Relaxed structures from a DFT study of the As vacancy at the Ga core of the 30° Shockley partial in GaAs (F-43m)

They can include metastable forms and reference structures, such as a clean host or a free molecule. Learned potentials proposed many of the starting structures, and made any amorphous part.

The defect in the dipole's cell (As287Ga288, charge -3), relaxed in r2SCAN:
575
Lattice="21.4436 -19.6645 0.9696 20.3312 19.6645 -0.8532 0 0 16.0337" pbc="T T T"
As 12.493 9.416 -0.361
Ga 28.731 10.212 -0.279
As 17.202 6.138 -0.18
Ga 26.478 6.924 -0.185
As 19.491 9.399 -0.167
As 26.432 9.38 -0.199
Ga 14.824 10.25 -0.248
Ga 21.81 10.207 -0.156
As 14.833 12.71 -0.249
Ga 17.164 13.523 -0.162
Ga 24.114 13.474 -0.155
As 21.926 2.85 -0.05
Ga 17.271 3.687 -0.108
Ga 24.241 3.657 -0.069
As 24.165 6.114 -0.134
Ga 19.526 6.945 -0.143
As 21.803 12.663 -0.134
As 24.134 15.93 -0.09
As 17.214 15.98 -0.109
Ga 19.547 16.792 -0.055
As 12.972 -0.451 0.143
As 19.734 -0.412 0.079
Ga 15.22 0.419 0.06
Ga 22.044 0.397 0.068
Ga 19.868 -2.864 0.186
Ga 12.985 -2.913 0.288
Ga 26.851 -2.866 0.252
As 29.288 -6.937 0.406
As 31.624 -3.582 0.393
Ga 10.728 -6.305 0.47
Ga 31.616 -6.046 0.495
As 10.755 -3.894 0.474
As 8.393 -7.013 0.596
Ga 6.097 -2.903 0.713
Ga 33.981 -2.763 0.8
As 6.143 -0.427 0.853
Ga 3.901 0.44 0.947
As 41.142 -0.406 1.038
Ga 38.804 0.407 1.02
As 34.106 -0.319 1.195
As 4.219 2.884 1.191
Ga 6.577 3.689 1.26
As 6.635 6.146 1.366
Ga 34.472 3.745 1.488
As 34.512 6.195 1.539
Ga 8.979 6.938 1.557
Ga 11.328 10.268 1.618
As 11.431 2.813 1.684
As 32.172 2.993 1.687
As 13.693 6.137 1.724
Ga 29.922 6.983 1.69
As 29.892 9.43 1.709
As 9.584 -0.619 1.762
Ga 13.748 3.682 1.803
As 27.635 6.118 1.815
Ga 16.022 6.959 1.805
As 15.999 9.414 1.77
As 22.967 9.385 1.847
Ga 18.324 10.229 1.829
Ga 25.28 10.193 1.813
As 25.263 12.648 1.833
As 18.328 12.686 1.845
As 25.403 2.849 1.945
As 18.445 2.86 1.923
Ga 20.763 3.669 1.942
Ga 27.719 3.651 1.867
As 20.69 6.123 1.873
Ga 23.009 6.929 1.869
Ga 20.65 13.496 1.875
As 20.696 15.952 1.941
Ga 23.012 16.777 1.937
As 30.006 -0.416 2.02
As 16.286 -0.41 2.122
As 23.221 -0.421 2.084
Ga 11.767 0.4 2.076
Ga 18.59 0.411 2.085
Ga 25.528 0.394 2.062
As 18.707 -16.796 2.174
Ga 21.016 -15.969 2.151
As 21.093 -13.508 2.24
As 21.038 -3.684 2.202
Ga 16.409 -2.864 2.221
Ga 23.354 -2.873 2.21
Ga 16.482 -12.675 2.303
Ga 23.411 -12.689 2.254
As 16.493 -10.219 2.333
As 23.441 -10.231 2.288
Ga 18.8 -9.406 2.289
Ga 25.765 -9.414 2.333
As 18.781 -6.951 2.276
As 25.76 -6.959 2.312
Ga 21.093 -6.138 2.262
As 14.115 -3.699 2.308
As 28.051 -3.681 2.299
Ga 30.383 -2.817 2.336
Ga 14.152 -6.155 2.353
Ga 28.089 -6.131 2.383
Ga 9.553 -3.007 2.405
Ga 32.153 0.636 2.381
As 30.448 -10.254 2.485
Ga 11.875 -9.443 2.47
As 11.858 -6.996 2.498
As 32.789 -6.928 2.533
Ga 7.236 -6.209 2.616
Ga 35.131 -6.125 2.727
As 7.249 -3.761 2.664
Ga 7.498 0.414 2.742
As 35.175 -3.673 2.788
Ga 37.528 -2.875 2.893
As 2.81 -0.421 2.943
Ga 0.51 0.419 2.974
As 37.768 -0.422 3.074
Ga 35.473 0.369 3.142
As 7.796 2.829 3.253
As 35.608 2.859 3.443
Ga 10.169 3.593 3.607
As 10.164 6.076 3.594
Ga 33.379 6.985 3.566
As 12.494 9.411 3.65
Ga 31.108 3.825 3.722
As 31.055 6.248 3.705
Ga 12.494 6.941 3.701
Ga 28.745 10.21 3.736
As 17.196 6.131 3.828
Ga 26.488 6.929 3.825
As 19.49 9.4 3.838
As 26.439 9.387 3.811
Ga 14.828 10.231 3.765
As 14.843 12.688 3.777
As 28.857 2.848 3.886
As 14.934 2.859 3.852
Ga 17.263 3.677 3.905
Ga 24.251 3.659 3.944
As 24.174 6.117 3.877
Ga 19.521 6.944 3.865
Ga 21.811 10.211 3.851
As 21.811 12.67 3.871
Ga 17.174 13.501 3.858
Ga 24.126 13.485 3.851
As 24.173 15.947 3.913
As 17.227 15.954 3.932
As 21.937 2.853 3.96
Ga 19.553 16.778 3.964
As 22.174 -16.784 4.147
As 19.779 -0.413 4.086
As 26.642 -0.426 4.114
Ga 15.064 0.415 4.094
Ga 22.082 0.401 4.083
Ga 28.94 0.365 4.067
Ga 17.564 -15.973 4.203
Ga 24.501 -15.956 4.168
As 17.575 -3.685 4.223
As 24.533 -3.691 4.235
Ga 19.879 -2.866 4.197
As 12.737 -0.431 4.199
As 17.631 -13.507 4.288
As 24.577 -13.499 4.26
Ga 19.936 -12.688 4.254
Ga 26.908 -12.683 4.328
As 19.958 -10.227 4.289
Ga 22.273 -9.411 4.288
As 15.322 -6.961 4.342
As 22.26 -6.955 4.274
Ga 17.625 -6.139 4.282
Ga 24.583 -6.143 4.301
Ga 12.938 -2.881 4.301
Ga 26.861 -2.871 4.274
As 13.044 -10.239 4.444
As 26.946 -10.223 4.351
Ga 15.343 -9.414 4.351
As 29.297 -6.931 4.414
As 31.657 -3.582 4.415
Ga 29.282 -9.399 4.462
Ga 10.668 -6.142 4.489
Ga 31.633 -6.057 4.505
As 10.634 -3.66 4.498
As 8.384 -7 4.61
Ga 6.162 -2.905 4.714
Ga 34.049 -2.84 4.814
As 6.411 -0.439 4.804
Ga 4.08 0.414 4.91
Ga 32.27 0.638 4.864
As 41.157 -0.422 5.084
Ga 38.867 0.414 5.131
As 34.415 -0.434 5.195
As 4.245 2.872 5.185
Ga 6.59 3.679 5.251
As 6.644 6.14 5.361
Ga 34.526 3.737 5.49
As 34.533 6.187 5.547
Ga 8.983 6.937 5.557
Ga 11.327 10.268 5.627
As 11.387 2.789 5.714
As 32.247 2.957 5.681
As 13.68 6.117 5.737
As 29.896 9.418 5.733
Ga 13.726 3.656 5.82
As 27.635 6.119 5.832
Ga 16.014 6.943 5.815
Ga 29.93 6.968 5.752
As 15.997 9.398 5.783
Ga 18.325 10.215 5.839
Ga 25.276 10.19 5.823
As 25.254 12.644 5.847
As 18.449 2.862 5.93
Ga 20.767 3.671 5.949
Ga 27.717 3.656 5.887
As 20.69 6.125 5.88
Ga 23.008 6.93 5.876
As 22.963 9.385 5.855
As 18.336 12.67 5.861
Ga 20.656 13.489 5.883
Ga 23.023 16.778 5.936
As 30.284 -0.349 6.038
As 25.407 2.846 5.963
As 20.707 15.945 5.951
As 16.309 -0.415 6.07
As 23.229 -0.419 6.117
Ga 18.605 0.412 6.061
Ga 25.541 0.39 6.125
As 18.713 -16.785 6.193
Ga 21.022 -15.959 6.165
As 21.042 -3.682 6.214
Ga 16.409 -2.868 6.215
Ga 23.359 -2.871 6.222
As 21.096 -13.5 6.251
Ga 16.498 -12.674 6.314
Ga 23.412 -12.677 6.264
As 16.499 -10.218 6.346
As 23.445 -10.22 6.296
Ga 18.804 -9.405 6.3
Ga 25.772 -9.402 6.344
As 18.783 -6.95 6.289
As 25.774 -6.945 6.319
Ga 14.156 -6.161 6.347
Ga 21.096 -6.136 6.273
As 14.116 -3.706 6.286
As 28.086 -3.657 6.308
Ga 11.624 0.389 6.271
Ga 11.875 -9.448 6.449
As 11.86 -7.002 6.439
Ga 28.107 -6.114 6.393
Ga 30.428 -2.786 6.361
As 30.449 -10.255 6.492
As 32.787 -6.928 6.552
Ga 7.226 -6.218 6.637
Ga 9.517 -3.006 6.622
As 7.22 -3.775 6.71
Ga 35.135 -6.145 6.752
As 35.182 -3.7 6.83
Ga 37.524 -2.871 6.921
As 2.882 -0.42 6.888
Ga 0.594 0.42 6.949
Ga 7.343 0.435 6.938
As 37.741 -0.413 7.133
As 9.513 -0.611 7.249
Ga 35.444 0.439 7.248
As 7.754 2.854 7.28
As 35.613 2.898 7.484
Ga 10.145 3.608 7.628
As 10.153 6.085 7.605
Ga 33.38 6.981 7.58
As 31.096 6.126 7.721
Ga 12.488 6.941 7.71
As 12.492 9.409 7.658
Ga 28.733 10.206 7.747
Ga 31.165 3.646 7.787
As 17.199 6.139 7.839
Ga 26.478 6.92 7.841
As 26.432 9.377 7.819
Ga 14.828 10.225 7.775
As 14.846 12.676 7.796
As 14.953 2.858 7.858
As 28.862 2.861 7.908
Ga 17.269 3.689 7.91
As 24.165 6.114 7.886
Ga 19.523 6.947 7.875
As 19.488 9.4 7.853
Ga 21.807 10.209 7.862
As 21.799 12.664 7.887
Ga 17.175 13.498 7.865
Ga 24.11 13.476 7.863
As 17.232 15.948 7.947
As 24.13 15.932 7.931
As 21.932 2.851 7.969
Ga 24.248 3.657 7.959
Ga 19.563 16.778 7.975
As 22.192 -16.783 8.149
As 19.743 -0.41 8.101
As 26.79 -0.408 8.114
Ga 15.216 0.419 8.077
Ga 22.058 0.397 8.1
Ga 29.14 0.419 8.089
Ga 17.58 -15.966 8.232
Ga 24.514 -15.956 8.166
As 17.561 -3.68 8.232
As 24.549 -3.679 8.24
Ga 19.869 -2.863 8.204
As 12.969 -0.452 8.159
As 17.638 -13.502 8.305
As 24.584 -13.5 8.261
Ga 19.942 -12.683 8.269
Ga 26.915 -12.692 8.33
As 19.965 -10.223 8.299
Ga 22.278 -9.406 8.298
As 22.269 -6.95 8.281
Ga 17.615 -6.136 8.291
Ga 24.592 -6.133 8.308
Ga 12.983 -2.914 8.305
Ga 26.879 -2.859 8.283
As 13.026 -10.225 8.45
As 26.948 -10.229 8.358
Ga 15.333 -9.414 8.361
As 15.309 -6.958 8.352
As 29.294 -6.934 8.425
As 31.654 -3.575 8.441
Ga 29.281 -9.402 8.47
Ga 10.725 -6.305 8.488
Ga 31.623 -6.046 8.522
As 10.752 -3.893 8.491
As 8.391 -7.018 8.616
Ga 6.092 -2.901 8.731
Ga 34.047 -2.796 8.833
As 6.136 -0.426 8.87
Ga 3.893 0.441 8.969
As 41.257 -0.427 9.068
Ga 38.969 0.408 9.116
As 34.248 -0.385 9.153
As 4.213 2.884 9.208
Ga 6.573 3.687 9.276
As 6.631 6.143 9.383
Ga 34.516 3.724 9.565
As 34.529 6.181 9.559
Ga 8.976 6.934 9.572
Ga 11.322 10.268 9.633
As 11.428 2.814 9.7
As 13.69 6.137 9.742
Ga 29.94 6.952 9.731
As 29.899 9.408 9.726
As 9.58 -0.618 9.778
As 32.259 2.876 9.816
Ga 13.745 3.682 9.82
As 27.641 6.115 9.837
Ga 16.02 6.958 9.827
As 15.996 9.412 9.801
Ga 25.277 10.194 9.829
As 25.261 12.649 9.849
As 18.442 2.861 9.939
Ga 27.728 3.65 9.934
As 20.687 6.125 9.889
Ga 23.006 6.931 9.887
As 22.964 9.387 9.864
Ga 18.323 10.226 9.853
As 18.328 12.68 9.88
Ga 20.648 13.493 9.901
As 25.415 2.844 9.967
Ga 20.761 3.671 9.957
As 20.695 15.947 9.977
Ga 23.011 16.775 9.964
As 16.283 -0.41 10.136
As 23.266 -0.414 10.102
Ga 11.763 0.401 10.092
Ga 18.585 0.412 10.099
Ga 25.596 0.389 10.104
As 18.736 -16.789 10.209
Ga 21.033 -15.961 10.173
As 21.048 -3.679 10.215
Ga 16.408 -2.864 10.237
Ga 23.366 -2.866 10.225
As 30.237 -0.374 10.18
As 21.104 -13.502 10.26
Ga 16.494 -12.675 10.329
Ga 23.418 -12.685 10.271
As 23.444 -10.226 10.304
Ga 18.805 -9.403 10.306
Ga 25.767 -9.41 10.35
As 25.763 -6.954 10.327
As 18.787 -6.948 10.291
Ga 21.1 -6.132 10.277
As 14.114 -3.701 10.323
As 28.062 -3.672 10.317
As 16.499 -10.218 10.35
Ga 14.152 -6.157 10.368
Ga 28.091 -6.126 10.402
Ga 9.551 -3.007 10.422
Ga 30.399 -2.818 10.402
As 30.443 -10.26 10.504
Ga 11.874 -9.445 10.486
As 11.857 -6.998 10.511
As 32.779 -6.933 10.56
Ga 7.233 -6.205 10.632
As 7.247 -3.758 10.681
Ga 32.494 0.528 10.743
Ga 35.12 -6.115 10.751
Ga 7.489 0.416 10.759
As 35.136 -3.682 10.861
Ga 37.495 -2.879 10.923
As 2.824 -0.424 10.98
Ga 0.53 0.415 11.033
As 37.852 -0.44 11.083
Ga 35.554 0.305 11.223
As 7.794 2.83 11.271
As 35.662 2.854 11.491
Ga 10.168 3.594 11.624
As 10.162 6.077 11.612
Ga 33.377 6.983 11.584
As 31.074 6.195 11.732
Ga 12.492 6.944 11.719
As 12.49 9.414 11.668
Ga 28.744 10.212 11.743
Ga 31.173 3.752 11.841
As 17.194 6.132 11.848
Ga 26.485 6.932 11.842
As 26.438 9.39 11.823
Ga 14.819 10.248 11.791
As 14.827 12.705 11.807
As 28.882 2.846 11.926
As 14.932 2.86 11.868
Ga 17.261 3.678 11.921
As 24.172 6.117 11.889
Ga 19.519 6.944 11.884
As 19.49 9.399 11.86
Ga 21.81 10.211 11.87
As 21.812 12.668 11.893
Ga 17.157 13.514 11.884
Ga 24.126 13.485 11.87
As 24.175 15.945 11.935
As 21.933 2.853 11.971
Ga 24.247 3.659 11.958
As 17.201 15.964 11.966
Ga 19.528 16.782 11.99
As 19.777 -0.413 12.092
As 26.741 -0.408 12.147
Ga 15.062 0.415 12.109
Ga 22.08 0.4 12.082
As 22.174 -16.786 12.176
Ga 24.497 -15.96 12.191
Ga 17.573 -15.944 12.235
As 17.577 -3.685 12.237
As 24.541 -3.682 12.249
Ga 19.881 -2.866 12.209
As 12.736 -0.431 12.214
Ga 29.089 0.368 12.215
As 17.651 -13.485 12.313
As 24.572 -13.506 12.28
Ga 19.949 -12.671 12.275
Ga 26.9 -12.694 12.346
As 19.966 -10.214 12.307
Ga 22.279 -9.402 12.306
As 22.265 -6.947 12.29
Ga 17.626 -6.139 12.297
Ga 24.587 -6.135 12.318
Ga 12.938 -2.881 12.316
Ga 26.868 -2.858 12.297
As 26.93 -10.239 12.369
Ga 15.343 -9.413 12.367
As 15.323 -6.961 12.357
As 29.26 -6.967 12.432
As 31.578 -3.652 12.449
As 13.045 -10.24 12.454
Ga 29.26 -9.422 12.479
Ga 10.669 -6.143 12.503
Ga 31.577 -6.086 12.524
As 10.635 -3.66 12.513
As 8.384 -6.999 12.62
Ga 6.163 -2.904 12.733
Ga 33.868 -2.623 12.762
As 6.413 -0.439 12.829
Ga 33.839 -0.173 12.867
Ga 4.082 0.413 12.943
As 41.125 -0.419 13.125
Ga 38.813 0.403 13.188
As 4.245 2.871 13.208
Ga 6.59 3.678 13.272
As 6.642 6.138 13.379
Ga 34.428 3.734 13.498
As 34.526 6.19 13.558
Ga 8.983 6.937 13.576
Ga 11.325 10.276 13.644
As 32.255 2.689 13.708
As 11.389 2.791 13.731
Ga 29.927 6.983 13.744
As 29.893 9.429 13.737
Ga 13.727 3.659 13.837
As 13.679 6.121 13.754
As 27.632 6.125 13.841
Ga 16.012 6.949 13.834
As 15.995 9.406 13.802
Ga 25.277 10.19 13.837
As 18.448 2.861 13.944
Ga 27.708 3.659 13.903
As 20.691 6.124 13.895
Ga 23.009 6.928 13.891
As 22.965 9.384 13.871
Ga 18.322 10.222 13.859
As 25.257 12.643 13.863
As 18.332 12.676 13.878
Ga 20.652 13.493 13.902
As 25.396 2.846 13.97
Ga 20.765 3.67 13.962
As 20.703 15.948 13.968
Ga 23.019 16.779 13.955
As 16.308 -0.415 14.083
As 23.209 -0.422 14.113
As 30.486 -0.277 14.149
Ga 18.604 0.411 14.07
Ga 25.514 0.386 14.098
As 18.708 -16.788 14.222
Ga 21.011 -15.962 14.193
As 21.039 -3.683 14.229
Ga 16.41 -2.868 14.23
Ga 23.355 -2.873 14.233
As 21.093 -13.502 14.272
Ga 16.486 -12.669 14.329
Ga 23.407 -12.681 14.284
As 23.439 -10.225 14.314
Ga 18.803 -9.401 14.317
As 25.761 -6.955 14.339
As 18.783 -6.947 14.306
Ga 21.095 -6.136 14.289
As 14.117 -3.704 14.302
As 28.062 -3.671 14.328
Ga 11.627 0.389 14.286
As 16.498 -10.213 14.363
Ga 25.763 -9.41 14.361
Ga 14.157 -6.159 14.362
Ga 28.089 -6.121 14.409
Ga 30.363 -2.704 14.355
As 30.446 -10.257 14.508
Ga 11.876 -9.447 14.46
As 11.862 -7.001 14.453
As 32.776 -6.923 14.56
Ga 7.228 -6.219 14.65
Ga 9.522 -3.006 14.637
As 7.224 -3.776 14.726
Ga 35.1 -6.052 14.752
As 35.102 -3.591 14.782
Ga 37.448 -2.806 14.92
As 2.862 -0.418 14.917
Ga 0.563 0.414 14.98
Ga 7.352 0.435 14.957
Ga 34.967 0.524 15.008
As 37.454 -0.341 15.091
As 9.521 -0.613 15.264
As 7.759 2.855 15.299
As 35.569 2.921 15.489
Ga 10.148 3.61 15.647
Ga 31.15 3.697 15.622
As 10.155 6.087 15.623
Ga 33.364 6.989 15.578
As 31.071 6.166 15.72
Ga 12.49 6.946 15.728
Ga 29 0.364 15.932
As 28.855 2.847 15.897
As 14.955 2.858 15.875
As 26.68 -0.42 16.109
As 22.189 -16.788 16.172
Ga 17.537 -15.963 16.239
Ga 24.511 -15.958 16.188
As 17.56 -3.68 16.249
As 17.626 -13.499 16.317
As 24.581 -13.502 16.279
Ga 19.93 -12.684 16.283
Ga 26.913 -12.694 16.348
As 19.959 -10.225 16.316
Ga 22.272 -9.411 16.316
As 22.26 -6.956 16.301
Ga 17.614 -6.135 16.308
Ga 24.58 -6.143 16.326
As 24.528 -3.691 16.26
As 26.945 -10.232 16.374
Ga 15.33 -9.41 16.375
As 15.308 -6.954 16.369
As 13.024 -10.218 16.466
Ga 29.278 -9.403 16.485
